Relaxed structures from a DFT study of one Sr atom on free-standing monolayer 1H-MoS2 with one S vacancy in the upper face

They can include metastable forms and reference structures, such as a clean host or a free molecule. Learned potentials proposed many of the starting structures, and made any amorphous part.

A slab (Mo27S53Sr), relaxed in r2SCAN+rVV10:
81
Lattice="14.2758 8.2421 0 -14.2758 8.2421 0 0 0 17" pbc="T T F"
S -0.001 0.021 6.348
S -1.598 2.814 6.432
S 1.595 2.815 6.431
S -11.059 8.25 6.432
S 11.057 8.251 6.433
S -1.622 13.727 6.431
S 1.62 13.727 6.432
S -4.763 2.772 6.525
S 4.761 2.771 6.524
S -9.492 5.502 6.51
S -6.336 5.515 6.54
S -3.178 5.523 6.531
S -0.001 5.547 6.508
S 3.176 5.524 6.531
S 6.334 5.515 6.539
S 9.489 5.502 6.509
S -7.923 8.264 6.531
S -4.76 8.264 6.549
S -1.591 8.274 6.539
S 1.589 8.274 6.539
S 4.758 8.264 6.549
S 7.921 8.265 6.532
S -6.352 11.004 6.539
S -3.178 11.004 6.531
S -0.001 11.007 6.524
S 3.175 11.004 6.531
S 6.35 11.004 6.54
Mo -1.574 0.929 7.892
Mo 1.573 0.931 7.891
Mo -0.001 14.688 7.892
Mo -0.001 3.677 8.015
Mo -11.112 6.438 8.017
Mo 11.109 6.438 8.016
Mo -6.34 3.682 8.094
Mo -3.161 3.672 8.064
Mo 3.16 3.672 8.063
Mo 6.338 3.682 8.093
Mo -7.932 6.431 8.085
Mo -4.755 6.429 8.101
Mo -1.586 6.433 8.084
Mo 1.584 6.433 8.084
Mo 4.753 6.429 8.1
Mo 7.929 6.431 8.084
Mo -9.535 9.176 8.064
Mo -6.351 9.178 8.101
Mo -3.173 9.186 8.101
Mo -0.001 9.187 8.092
Mo 3.171 9.186 8.101
Mo 6.349 9.178 8.101
Mo 9.533 9.176 8.064
Mo -4.761 11.928 8.084
Mo -1.582 11.944 8.064
Mo 1.58 11.944 8.064
Mo 4.758 11.928 8.085
S -1.525 2.669 9.564
S 1.523 2.671 9.563
S -4.737 2.756 9.63
S 4.735 2.757 9.629
S -9.547 5.534 9.614
S -3.158 5.493 9.64
S -0.001 5.483 9.613
S 3.156 5.493 9.639
S 6.346 5.514 9.649
S 9.544 5.533 9.613
S -11.22 8.262 9.565
S -7.96 8.263 9.64
S -1.584 8.263 9.649
S 1.581 8.263 9.649
S 7.958 8.262 9.64
S 11.219 8.26 9.565
S -6.347 11.015 9.65
S -3.161 11.037 9.64
S -0.001 11.037 9.629
S 3.158 11.036 9.64
S -1.533 13.862 9.564
S 1.53 13.861 9.565
S -6.348 5.514 9.65
S -4.759 8.264 9.657
S 4.757 8.264 9.657
S 6.344 11.015 9.65
Sr 0.001 0.022 10.652

A slab (Mo27S53Sr), relaxed in r2SCAN+rVV10:
81
Lattice="14.2758 8.2421 0 -14.2758 8.2421 0 0 0 17" pbc="T T F"
Sr -1.555 15.565 5.917
S -1.614 13.62 7.846
S 1.623 13.698 7.847
S -4.772 2.767 7.944
S -1.59 2.799 7.859
S 1.621 2.801 7.879
S -9.498 5.487 7.936
S 0.007 5.525 7.939
S -11.067 8.25 7.886
S 7.906 8.245 7.946
S -14.197 8.284 7.85
S 11.042 8.269 7.863
S -3.195 10.943 7.941
S 0.008 10.951 7.932
S 3.184 10.976 7.945
S -4.797 13.708 7.912
S 4.764 2.751 7.955
S -6.343 5.495 7.966
S -3.178 5.505 7.954
S 3.182 5.511 7.958
S 6.33 5.492 7.961
S -7.927 8.238 7.959
S -4.768 8.228 7.971
S -1.592 8.236 7.959
S 1.596 8.243 7.961
S 4.757 8.244 7.97
S -6.36 10.971 7.96
S 6.346 10.988 7.961
Mo -0.01 14.633 9.307
Mo -1.535 0.956 9.353
Mo 1.585 0.964 9.382
Mo -3.163 14.627 9.413
Mo 3.153 14.653 9.445
Mo -6.343 3.662 9.514
Mo -3.158 3.655 9.483
Mo 0.009 3.662 9.452
Mo 3.169 3.669 9.497
Mo 6.341 3.66 9.516
Mo -7.936 6.408 9.513
Mo -4.758 6.401 9.526
Mo -1.584 6.407 9.509
Mo 1.591 6.415 9.512
Mo 4.758 6.414 9.525
Mo 7.933 6.409 9.495
Mo -6.352 9.149 9.525
Mo -3.178 9.146 9.519
Mo -9.528 9.155 9.494
Mo 0.001 9.151 9.508
Mo 3.172 9.165 9.521
Mo 6.347 9.159 9.519
Mo 9.516 9.165 9.474
Mo -4.763 11.895 9.493
Mo -1.591 11.876 9.466
Mo 1.583 11.913 9.466
Mo 4.757 11.909 9.504
S 11.219 8.232 10.946
S -1.525 2.673 11.001
S 1.543 2.698 11.022
S 0.003 5.468 11.045
S -11.203 8.243 10.998
S 0 11.009 11.039
S 9.542 10.972 11.049
S -4.72 13.751 11.018
S -1.538 13.804 10.957
S 1.51 13.825 10.969
S 4.719 13.753 11.041
S 4.741 2.737 11.061
S -6.352 5.488 11.077
S -3.157 5.467 11.065
S 3.166 5.486 11.073
S 6.356 5.496 11.07
S -7.959 8.238 11.072
S -4.762 8.233 11.083
S -1.583 8.236 11.072
S 1.584 8.245 11.074
S 4.76 8.249 11.081
S 7.962 8.241 11.056
S -6.342 10.992 11.07
S -3.165 11 11.056
S 3.153 11.02 11.058
S 6.342 10.995 11.072

A slab (Mo27S53Sr), relaxed in r2SCAN+rVV10:
81
Lattice="14.2758 8.2421 0 -14.2758 8.2421 0 0 0 17" pbc="T T F"
Sr -0.003 14.654 5.884
S -0.003 0.059 7.892
S -1.605 2.787 7.92
S 1.599 2.787 7.92
S -11.06 8.248 7.901
S 11.054 8.248 7.901
S -1.661 13.697 7.905
S 1.656 13.697 7.905
S -4.769 2.758 7.983
S 4.762 2.758 7.983
S -9.478 5.487 7.971
S -6.33 5.495 7.999
S -3.176 5.504 7.992
S -0.003 5.511 7.979
S 3.17 5.504 7.992
S 6.324 5.495 7.998
S 9.471 5.487 7.971
S -7.912 8.243 7.986
S -4.759 8.239 8.006
S -1.594 8.241 7.995
S 1.588 8.241 7.995
S 4.753 8.239 8.006
S 7.905 8.243 7.986
S -6.354 10.986 7.997
S -3.193 10.972 7.985
S -0.003 10.975 7.968
S 3.187 10.972 7.985
S 6.348 10.986 7.998
Mo -12.675 9.158 9.403
Mo 12.669 9.158 9.402
Mo -0.003 14.661 9.373
Mo -3.166 3.659 9.526
Mo -0.003 3.651 9.5
Mo 3.16 3.659 9.526
Mo -11.089 6.432 9.483
Mo -7.922 6.412 9.543
Mo -1.586 6.41 9.546
Mo 1.58 6.41 9.547
Mo 7.915 6.412 9.543
Mo 11.083 6.432 9.483
Mo -9.522 9.155 9.516
Mo -0.003 9.162 9.539
Mo 9.516 9.155 9.516
Mo -4.765 11.91 9.541
Mo -1.589 11.906 9.509
Mo 1.583 11.906 9.51
Mo 4.759 11.91 9.542
Mo -6.343 3.663 9.551
Mo 6.337 3.663 9.55
Mo -4.752 6.409 9.56
Mo 4.746 6.409 9.56
Mo -6.346 9.158 9.557
Mo -3.174 9.161 9.555
Mo 3.168 9.161 9.556
Mo 6.34 9.158 9.557
S -1.547 2.663 11.041
S 1.541 2.663 11.041
S -11.184 8.244 11.037
S 11.177 8.244 11.037
S -1.545 13.83 11.007
S 1.539 13.83 11.007
S 4.736 2.733 11.088
S -9.538 5.516 11.077
S -6.344 5.493 11.111
S -3.159 5.475 11.105
S -0.003 5.465 11.085
S 3.152 5.475 11.106
S 6.338 5.493 11.111
S 9.532 5.516 11.077
S -7.952 8.245 11.099
S -4.757 8.244 11.116
S -1.581 8.245 11.106
S 1.575 8.244 11.106
S 4.751 8.244 11.116
S 7.946 8.245 11.099
S -6.347 10.996 11.108
S -3.16 11.015 11.095
S -0.003 11.018 11.077
S 3.154 11.015 11.095
S 6.341 10.996 11.108
S 9.534 10.975 11.088

A slab (Mo27S53Sr), relaxed in r2SCAN+rVV10:
81
Lattice="14.2758 8.2421 0 -14.2758 8.2421 0 0 0 17" pbc="T T F"
Sr -0.001 1.801 5.917
S -0.001 16.393 7.847
S -1.657 2.817 7.853
S 1.655 2.817 7.853
S -3.197 5.53 7.944
S -0.001 5.545 7.916
S 3.195 5.53 7.944
S -11.061 8.22 7.854
S 11.059 8.22 7.854
S -9.489 10.997 7.938
S 9.487 10.996 7.938
S -4.778 13.718 7.937
S -1.612 13.683 7.879
S 1.61 13.683 7.879
S 4.776 13.718 7.937
S -6.348 5.498 7.961
S 6.346 5.498 7.961
S -7.922 8.239 7.95
S -4.768 8.25 7.971
S 4.766 8.25 7.971
S 7.92 8.239 7.95
S -1.595 8.26 7.961
S 1.593 8.26 7.961
S -6.346 10.983 7.963
S -3.184 10.977 7.958
S -0.001 10.978 7.953
S 3.181 10.977 7.958
S 6.344 10.983 7.963
Mo -12.689 9.153 9.326
Mo 12.687 9.153 9.326
Mo -0.001 3.67 9.416
Mo -3.161 14.649 9.448
Mo -0.001 14.618 9.369
Mo 3.159 14.649 9.448
Mo -6.347 3.663 9.512
Mo -3.188 3.675 9.471
Mo 3.186 3.675 9.471
Mo 6.345 3.663 9.512
Mo -7.939 6.409 9.507
Mo -4.766 6.416 9.52
Mo -1.591 6.416 9.496
Mo 1.589 6.416 9.496
Mo 4.764 6.416 9.52
Mo 7.937 6.41 9.507
Mo -9.535 9.154 9.474
Mo -6.357 9.158 9.524
Mo -3.179 9.161 9.526
Mo -0.001 9.16 9.516
Mo 3.177 9.161 9.526
Mo 6.354 9.158 9.524
Mo 9.532 9.154 9.474
Mo -4.761 11.903 9.512
Mo -1.59 11.907 9.493
Mo 1.588 11.907 9.493
Mo 4.759 11.903 9.512
S -4.736 2.736 11.044
S -1.538 2.671 10.955
S 1.536 2.671 10.955
S 4.734 2.736 11.044
S -0.001 5.458 11.02
S 9.548 5.511 11.043
S -11.218 8.246 10.977
S 11.216 8.246 10.978
S -1.546 13.806 11.007
S 1.544 13.806 11.007
S 4.726 13.753 11.043
S -6.355 5.495 11.073
S -3.165 5.478 11.058
S 3.163 5.478 11.058
S 6.353 5.495 11.073
S -7.971 8.243 11.061
S -4.769 8.244 11.083
S -1.586 8.236 11.071
S 1.584 8.236 11.071
S 4.767 8.244 11.083
S 7.969 8.243 11.061
S -6.35 10.994 11.076
S -3.167 11.006 11.072
S -0.001 11.008 11.059
S 3.165 11.006 11.072
S 6.348 10.994 11.076
